Relaxed structures: amorphous Ge60Hf25Ti9Bi6 oxide

A learned potential made each cell by melting and quenching, and DFT then relaxed it at 0 K.

A cell of the glass, with its volume free (Bi2Ge20Hf8O65Ti3), relaxed in r2SCAN+rVV10:
98
Lattice="10.9542 0 0 0 10.9542 0 0 0 10.9542" pbc="T T T"
O 5.077 2.109 0.004
O 2.625 0.497 0.127
Ti 8.236 10.459 0.057
Hf 9.151 2.467 0.158
O 0.143 1.468 0.532
O 9.955 9.711 0.538
O 4.88 7.616 0.619
Hf 1.079 4.788 0.738
Ge 8.749 5.414 1.093
O 7.193 9.547 1.248
O 4.773 10.916 1.182
O 8.312 3.75 1.342
O 8.939 0.83 1.44
O 2.91 5.321 1.355
O 7.371 6.406 1.452
Ge 10.6 0.09 1.648
Hf 0.016 7.972 1.618
O 10.348 5.9 1.674
O 1.122 9.889 1.741
Ge 4.968 1.927 1.88
O 5.137 3.683 2.055
Hf 2.988 10.638 2.181
O 0.811 3.642 2.279
Ge 5.053 7.744 2.292
Ge 3.922 4.761 2.625
O 3.416 1.556 2.678
O 9.331 8.256 2.668
O 6.387 1.404 2.782
Ge 7.831 9.042 2.807
O 1.359 7.354 2.876
O 4.057 9.008 3.036
O 4.855 6.199 3.193
O 6.533 7.952 3.286
O 10.68 0.373 3.426
O 9.572 3.241 3.922
Ge 0.254 3.837 3.911
O 7.79 10.242 4.082
O 3.314 4.368 4.194
O 2.334 10.404 4.204
Ge 6.587 0.548 4.276
O 7.093 4.326 4.265
O 0.512 5.441 4.569
Hf 6.574 6.162 4.57
Ge 0.997 7.191 4.621
Ge 0.587 10.338 4.595
O 10.938 8.699 4.685
O 1.143 2.779 5.014
Ge 8.22 3.246 5.017
O 8.351 6.877 5.108
O 5.136 10.938 5.121
Hf 3.771 9.188 5.156
O 7.343 1.705 5.38
O 2.525 7.698 5.361
Ge 2.683 3.435 5.516
O 5.311 7.928 5.499
O 3.735 2.228 6.146
O 0.645 10.945 6.23
O 6.081 5.686 6.48
O 0.21 6.891 6.456
Ti 9.24 7.326 6.601
O 8.678 3.374 6.685
O 2.495 4.665 6.776
O 9.461 9.197 6.97
Hf 4.826 0.943 7.132
Ge 5.834 7.292 7.054
O 3.863 9.876 7.168
Ge 1.161 5.646 7.335
O 6.759 0.084 7.446
O 7.318 8.161 7.372
O 8.981 6.067 7.822
Ge 8.021 9.837 7.812
O 9.221 0.458 7.91
Hf 7.866 2.009 7.926
Ti 10.92 10.651 7.859
O 5.908 2.494 7.994
O 0.149 4.561 8.232
O 4.8 7.51 8.449
O 2.06 6.654 8.468
O 3.767 1.169 8.848
O 0.355 9.09 8.773
Ge 4.111 9.1 8.758
O 0.802 1.008 8.862
Ge 9.561 4.867 9.066
O 8.561 3.391 9.24
Bi 4.58 3.702 9.371
Ge 1.416 7.921 9.473
O 8.1 9.433 9.525
O 5.238 10.102 9.637
O 2.812 8.91 9.88
O 5.994 5.039 9.998
O 7.914 1.154 10.086
Ge 1.509 1.662 10.314
O 8.875 5.967 10.328
Ge 4.362 0.508 10.435
Bi 6.655 6.987 10.424
O 2.112 3.284 10.534
O 10.479 3.987 10.607
O 0.839 7.054 10.887

A cell of the glass, with its volume free (Bi2Ge20Hf9O67Ti3), relaxed in r2SCAN+rVV10:
101
Lattice="11.1297 0 0 0 11.1297 0 0 0 11.1297" pbc="T T T"
Hf 0.271 2.474 0.002
O 11.118 9.519 0.033
Ge 3.094 3.828 0.059
Ge 3.292 8.468 0.139
O 9.842 3.415 0.635
O 2.732 10.098 0.624
O 4.825 7.926 0.682
O 1.492 3.974 0.818
Ge 5.545 2.175 0.99
O 7.899 5.5 1.025
O 1.908 7.781 1.136
O 7.49 8.214 1.211
O 4.185 3.277 1.297
Ge 1.191 9.487 1.271
O 0.505 1.122 1.388
Hf 0.892 5.885 1.626
O 6.969 2.835 1.805
O 5.117 0.705 1.872
O 9.306 10.67 1.907
Hf 8.685 3.79 2.142
Ge 7.593 6.823 2.339
O 2.481 5.57 2.754
O 10.956 7.201 2.785
O 0.802 9.958 2.929
Hf 10.63 0.581 2.999
O 10.861 4.698 2.996
O 5.98 6.484 2.989
Ge 8.524 9.724 3.133
Ge 4.128 0.344 3.254
O 9.658 2.389 3.267
O 8.532 5.571 3.336
O 8.565 7.983 3.408
O 3.028 1.723 3.503
O 3.432 9.948 3.479
O 6.981 10.463 3.492
Ti 10.082 6.482 4.126
Ge 10.942 3.41 4.327
Bi 5.194 3.012 4.366
O 2.439 7.804 4.359
Ti 1.906 9.426 4.494
O 9.544 10.455 4.469
O 0.506 1.698 4.569
Hf 2.385 5.792 4.642
O 5.142 0.664 4.732
Ge 5.884 6.115 4.702
Ge 6.889 0.36 4.925
O 1.55 3.828 4.855
Ge 2.286 2.097 5.131
O 7.25 2.089 5.06
O 6.649 4.555 5.065
O 4.286 5.605 5.157
O 0.472 6.303 5.298
O 9.763 4.184 5.354
O 6.598 7.438 5.563
O 2.273 0.141 5.668
O 0.426 9.142 5.65
O 9.481 7.597 5.788
O 3.774 2.756 5.909
O 7.535 10.527 6.222
Hf 8.041 3.648 6.419
Hf 9.547 9.743 6.474
Ge 7.949 7.141 6.665
Ti 0.478 7.488 6.84
O 10.743 0.126 7.069
Ge 1.345 0.304 7.149
O 2.272 7.751 7.06
O 1.524 2.102 7.18
O 8.034 5.526 7.162
O 9.189 2.335 7.385
O 4.661 9.555 7.597
O 6.517 3.318 7.735
O 2.464 4.719 7.675
O 7.977 8.551 7.668
O 4.84 6.878 7.899
O 11.095 6.175 8.003
Ge 3.692 8.177 8.025
O 10.667 8.72 7.998
Hf 6.531 10.063 8.128
O 6.419 0.831 8.26
Ge 1.694 3.382 8.4
Bi 4.565 4.883 8.393
O 1.668 10.606 8.632
O 8.936 10.667 8.628
Ge 9.162 1.316 8.762
Ge 6.544 2.34 9.232
O 0.169 3.765 9.262
Hf 10.951 10.172 9.323
O 8.934 5.022 9.531
Ge 10.612 5.437 9.479
O 2.915 8.195 9.61
O 10.717 1.127 9.695
O 2.384 2.639 9.928
O 8.135 2.035 9.97
O 6.758 6.839 9.955
O 6.348 9.612 10.051
O 6.32 4.078 10.191
O 3.553 5.242 10.331
O 5.359 1.753 10.446
Ge 7.492 5.328 10.421
O 0.017 6.127 10.957
Ge 6.369 8.201 10.998

A cell of the glass, with its volume free (Bi2Ge20Hf8O65Ti3), relaxed in r2SCAN+rVV10:
98
Lattice="10.8782 0 0 0 10.8782 0 0 0 10.8782" pbc="T T T"
O 10.134 4.393 0.127
Ge 1.812 9.424 0.079
O 9.812 1.344 0.247
Hf 4.718 8.089 0.254
Hf 1.573 4.772 0.399
Ge 8.221 2.156 0.535
O 3.254 5.982 0.65
O 7.097 0.843 0.653
O 2.118 0.109 0.813
O 6.876 8.457 0.896
O 4.878 9.937 1.016
Ge 3.866 0.492 1.078
O 0.421 6.287 1.324
O 2.371 8.398 1.41
O 8.289 3.298 1.807
Hf 9.026 5.186 1.808
O 9.243 9.684 1.868
O 1.574 3.683 2.033
O 4.608 4.087 1.966
Hf 7.381 10.33 2.001
O 4.982 7.208 2.134
O 7.018 5.6 2.176
Ge 3.93 5.759 2.319
Ge 1.394 7.282 2.383
O 4.233 1.25 2.616
O 8.682 7.13 2.779
Ge 6.737 7.187 2.921
Ge 9.616 8.564 3.152
O 10.176 4.718 3.347
O 2.52 6.316 3.286
O 6.488 9.034 3.289
O 7.892 0.834 3.372
O 10.675 1.827 3.373
Ge 0.489 3.458 3.367
O 0.429 8.288 3.439
Ge 5.338 3.738 3.521
O 4.638 5.307 4.067
O 6.897 3.775 4.25
O 4.07 9.908 4.237
Ge 9.197 1.501 4.285
Ge 4.126 0.8 4.358
O 8.701 9.048 4.539
O 4.439 2.698 4.625
O 6.239 7.121 4.696
O 1.563 3.562 4.754
Hf 5.602 9.113 5.165
O 5.79 0.614 5.341
O 9.118 2.924 5.321
O 9.703 0.297 5.521
O 2.761 1.18 5.471
Ge 4.962 6.049 5.673
Ti 2.871 3.125 5.815
Ti 7.809 4.132 5.761
O 8.725 5.734 5.801
O 4.354 7.685 6.121
Ge 9.182 9.52 6.151
O 3.574 4.919 6.348
O 10.383 8.092 6.281
O 0.597 5.368 6.633
O 6.162 5.295 6.721
Ge 10.078 6.354 6.679
O 7.395 9.241 6.687
Bi 0.775 0.708 6.879
O 4.726 10.029 7.034
Ge 5.466 0.805 7.093
O 7.319 2.972 7.206
O 1.976 3.088 7.435
O 1.835 9.728 7.461
O 4.389 2.046 7.63
O 10.062 10.063 7.679
O 1.79 7.406 7.826
Hf 2.203 5.397 7.866
Hf 3.567 8.522 7.911
Ti 0.396 8.632 8.179
O 6.753 0.461 8.277
O 9.993 2.112 8.446
O 9.018 4.727 8.398
O 9.979 7.002 8.414
Ge 6.847 9.576 8.397
Ge 8.488 3.04 8.482
O 3.977 6.529 8.494
Bi 5.422 4.998 8.87
O 1.343 0.852 9.077
O 5.444 8.792 9.104
Hf 2.998 2.274 9.168
O 8.133 8.828 9.331
O 3.303 4.235 9.4
O 0.898 5.488 9.464
Ge 9.984 5.588 9.632
Ge 0.087 1.814 9.935
O 3.175 8.905 9.937
O 7.61 2.985 9.974
O 0.422 9.014 10.017
O 6.125 6.607 10.248
O 1.372 2.919 10.361
Ge 7.603 7.586 10.453
O 4.137 1.534 10.594
O 8.902 6.498 10.829

A cell of the glass, with its volume free (Bi2Ge20Hf8O65Ti3), relaxed in r2SCAN+rVV10:
98
Lattice="10.986 0 0 0 10.986 0 0 0 10.986" pbc="T T T"
O 7.95 4.989 0.007
O 2.613 10.314 0.015
O 6.17 7.505 0.069
O 9.842 1.799 0.302
O 2.636 2.168 0.395
Ti 7.263 9.025 0.415
Ge 2.245 8.64 0.587
O 4.93 5.061 0.772
O 10.371 5.488 1.067
Ge 2.467 0.563 1.224
Hf 6.718 5.912 1.244
Ge 2.348 3.796 1.299
O 8.277 7.74 1.434
O 6.685 10.121 1.636
Ge 10.687 1.938 1.796
Bi 5.438 2.476 1.796
O 0.7 3.395 1.929
O 0.853 0.604 1.995
O 6.866 3.999 2.33
O 2.228 5.485 2.283
O 2.429 8.732 2.296
O 3.747 0.409 2.434
O 10.97 7.651 2.51
O 3.532 3.407 2.583
Hf 0.194 5.412 2.794
Ge 9.348 8.27 2.758
O 6.039 6.74 2.924
O 9.248 10.044 2.952
O 9.615 1.807 3.154
O 6.807 1.55 3.331
O 9.65 4.51 3.73
Hf 8.061 3.218 3.827
Ge 3.152 5.098 3.831
Bi 7.185 10.466 3.773
Hf 1.421 8.167 3.97
O 8.543 7.479 4.11
Ge 3.424 10.696 4.079
O 1.709 10.347 4.184
O 3.007 6.819 4.332
O 1.625 4.357 4.434
O 4.73 4.675 4.447
Hf 10.732 0.156 4.5
Ge 5.974 5.961 4.456
O 0.048 6.451 4.621
O 7.454 5.047 4.705
O 4.241 9.325 4.728
O 4.114 1.139 4.906
O 10.712 9.088 4.881
O 0.588 1.873 5.015
Ti 9.249 6.044 4.983
O 8.85 0.264 5.3
O 5.685 7.063 5.749
O 8.03 2.794 5.753
Ge 1.158 3.31 5.764
O 1.809 8.246 6.041
Hf 3.845 7.778 6.146
Ge 3.494 1.381 6.513
Ge 8.385 1.347 6.624
O 2.687 2.958 6.587
Ge 0.299 8.977 6.648
O 10.912 4.109 6.739
O 8.729 6.127 6.679
O 0.13 10.825 6.651
O 3.286 5.898 6.883
O 2.638 10.936 6.95
O 5.875 4.592 7.219
O 7.043 0.476 7.275
Ge 7.352 5.522 7.57
O 9.966 8.356 7.556
O 4.57 1.49 7.915
O 9.576 1.871 7.862
Ge 4.282 4.926 7.877
O 4.492 8.534 7.896
Ge 1.232 0.035 8.135
Ge 9.838 3.633 8.076
O 8.2 4.198 8.349
O 6.87 6.995 8.4
O 1.222 9.249 8.405
Hf 6.116 0.44 9.017
O 1.869 1.46 9.009
O 3.74 3.733 9.055
O 4.573 6.087 9.248
Ti 5.535 7.855 9.176
O 10.675 10.892 9.328
Ge 3.495 2.044 9.42
Hf 10.409 8.65 9.509
O 10.534 4.149 9.595
O 9.554 6.892 9.724
O 6.29 9.584 9.722
O 7.691 1.148 9.913
Ge 9.293 0.539 10.2
O 4.828 1.342 10.359
Ge 9.578 5.361 10.52
O 8.927 9.779 10.647
O 2.305 4.829 10.845
Ge 3.72 5.863 10.793
O 3.503 7.609 10.892
O 0.724 8.219 10.926

A cell of the glass, with its volume free (Bi2Ge20Hf9O67Ti3), relaxed in r2SCAN+rVV10:
101
Lattice="11.3452 0 0 0 11.3452 0 0 0 11.3452" pbc="T T T"
Ge 9.229 11.196 0.133
O 4.036 5.874 0.293
O 7.976 4.159 0.428
O 9.253 6.755 0.436
O 0.137 8.581 0.393
Ti 0.676 2.025 0.537
O 8.659 9.416 0.489
O 2.642 9.766 0.64
O 10.839 0.567 0.709
Ge 6.238 3.611 0.796
Ge 4.352 9.707 1.019
O 6.436 1.922 1.329
O 2.354 1.444 1.36
O 4.38 3.281 1.403
Ge 4.178 1.438 1.541
O 8.389 11.252 1.806
O 4.82 11.121 1.932
O 6.189 4.953 1.981
Hf 8.037 5.928 1.963
O 7.076 7.88 2.023
O 9.032 2.539 2.235
Hf 4.051 5.202 2.231
O 4.121 8.43 2.271
Ge 7.754 1.444 2.416
O 0.291 2.387 2.39
Ti 8.149 9.335 2.425
O 0.84 10.655 2.412
Bi 1.84 8.533 2.649
O 2.155 6.073 2.72
O 9.466 5.103 2.934
Ge 0.724 0.846 3.231
O 9.629 8.762 3.328
O 4.534 1.56 3.503
Hf 5.666 7.969 3.649
Hf 10.119 3.408 3.714
O 3.063 3.922 3.683
O 4.698 6.294 3.695
O 7.005 9.813 3.732
O 7.237 1.182 4
O 7.446 6.534 3.954
Ge 1.829 5.163 4.195
O 10.647 1.102 4.361
O 1.933 1.215 4.445
Ge 3.282 2.325 4.446
O 0.43 4.239 4.413
O 2.024 9.277 4.614
O 4.684 9.597 4.583
Hf 5.895 11.32 4.782
Ge 10.129 8.573 5.02
O 11.324 7.292 5.066
O 9.325 3.38 5.518
O 2.189 5.931 5.727
Ge 7.681 6.753 5.655
Ge 3.217 9.924 5.671
O 10.858 9.99 5.695
O 6.1 7.603 5.761
O 4.009 0.217 5.882
Ge 10.418 0.321 5.95
O 8.802 8.052 6.032
O 3.618 2.853 6.084
O 8.754 0.395 6.334
O 6.115 1.489 6.314
Ge 0.72 6.527 6.514
O 6.379 10.331 6.594
O 7.816 5.513 6.823
O 3.894 8.721 6.899
Ge 4.437 1.612 7.02
Ge 5.691 8.796 7.007
O 2.084 10.272 7.146
Hf 9.302 4.294 7.227
O 10.97 5.348 7.156
O 0.095 0.886 7.292
O 1.195 7.594 7.803
Bi 7.5 0.842 7.92
O 3.053 1.159 8.341
Ge 2.348 8.825 8.269
O 8.764 2.667 8.404
Ti 1.355 0.275 8.453
O 5.249 2.115 8.55
O 6.284 8.261 8.512
O 4.44 5.891 8.977
O 9.082 4.934 9.386
O 9.336 7.759 9.437
O 1.33 9.945 9.364
O 3.475 8.446 9.492
Ge 3.941 1.983 9.752
O 3.009 3.464 10.034
Hf 5.193 7.538 9.983
O 1.192 0.94 10.217
Ge 4.207 4.773 10.236
Ge 8.484 6.378 10.163
O 10.249 10.28 10.262
Hf 9.086 3.131 10.434
O 5.652 3.732 10.484
O 6.829 6.458 10.607
O 8.478 1.199 10.661
Ge 9.925 8.494 10.933
O 10.963 3.193 11.023
O 4.377 0.988 11.073
O 5.481 9.087 11.259
Hf 0.889 10.431 11.333

A cell of the glass, with its volume free (Bi2Ge20Hf8O65Ti3), relaxed in r2SCAN+rVV10:
98
Lattice="11.0341 0 0 0 11.0341 0 0 0 11.0341" pbc="T T T"
Ti 8.627 6.212 0.082
O 1.213 3.523 0.318
O 6.67 5.817 0.326
O 8.586 7.897 0.435
O 0.78 7.972 0.458
Ge 0.258 9.659 0.634
O 5.656 0.882 0.775
O 1.615 10.731 0.82
Ge 10.583 3.521 0.874
Ge 7.133 10.843 0.873
Hf 4.374 5.937 1.013
O 9.904 5.174 1.062
Hf 3.478 0.244 1.156
O 8.097 1.124 1.58
Ti 6.621 2.609 1.646
O 10.084 10.087 1.82
O 4.863 3.975 1.933
O 2.592 6.01 1.95
O 5.168 7.339 2.041
O 7.772 3.812 2.08
O 6.958 9.604 2.06
O 10.423 2.636 2.379
O 4.144 9.909 2.371
O 3.395 1.621 2.559
Ge 5.484 8.883 2.714
Hf 9.805 0.756 2.803
O 1.644 8.52 3.012
Ge 3.776 3.214 3.111
O 6.178 1.896 3.272
Ge 2.029 6.808 3.358
O 2.19 3.839 3.522
Bi 8.889 4.859 3.585
O 7.261 6.171 3.617
O 0.567 0.286 3.686
Ge 1.205 9.789 4.127
O 0.443 6.374 4.173
O 5.88 8.636 4.397
O 8.86 0.525 4.551
O 3.282 6.495 4.592
Ge 6.197 2.751 4.788
O 4.585 3.426 4.752
Ge 7.072 7.414 4.83
O 7.754 3.582 4.957
Hf 1.258 3.266 5.134
O 8.681 8.078 5.063
O 10.334 3.167 5.234
O 10.975 9.05 5.226
O 2.565 9.925 5.179
O 4.731 0.414 5.492
Ge 0.137 7.307 5.671
O 2.121 1.708 5.893
Ge 3.082 0.3 6.031
Hf 9.089 9.862 5.955
Hf 8.967 2.056 6.089
O 6.799 1.738 6.16
Ge 2.714 6.129 6.223
O 1.632 4.763 6.274
O 6.467 6.641 6.272
O 7.192 10.016 6.437
O 1.675 7.524 6.527
Ge 6.03 0.204 6.631
O 10.071 0.527 6.777
O 10.198 6.425 6.824
O 3.928 5.739 7.395
O 2.993 10.908 7.73
O 9.565 9.205 7.783
Ge 5.982 7.015 7.892
O 8.548 2.504 7.987
O 4.704 8.248 7.992
O 5.533 0.091 8.285
O 4.855 2.817 8.331
Bi 0.485 10.691 8.319
O 5.961 5.283 8.476
Ge 10.759 6.033 8.472
O 10.673 4.292 8.616
Ge 4.067 4.389 8.582
O 2.398 3.845 8.773
Ti 3.877 9.652 8.803
O 7.189 7.737 8.904
O 1.326 6.41 9.049
O 0.731 1.57 9.234
Ge 9.284 3.41 9.221
O 2.167 9.066 9.277
O 9.702 6.885 9.585
Hf 8.672 8.839 9.573
Hf 5.154 1.451 9.749
O 8.216 4.745 9.709
Ge 1.87 2.665 9.94
Ge 6.418 4.614 10.091
O 10.454 9.953 10.131
Ge 1.929 7.577 10.213
O 4.52 4.659 10.33
O 7.572 10.399 10.303
O 4.276 10.481 10.355
O 3.336 1.834 10.585
O 6.467 2.888 10.618
O 9.623 2.614 10.734
O 3.531 7.14 10.664
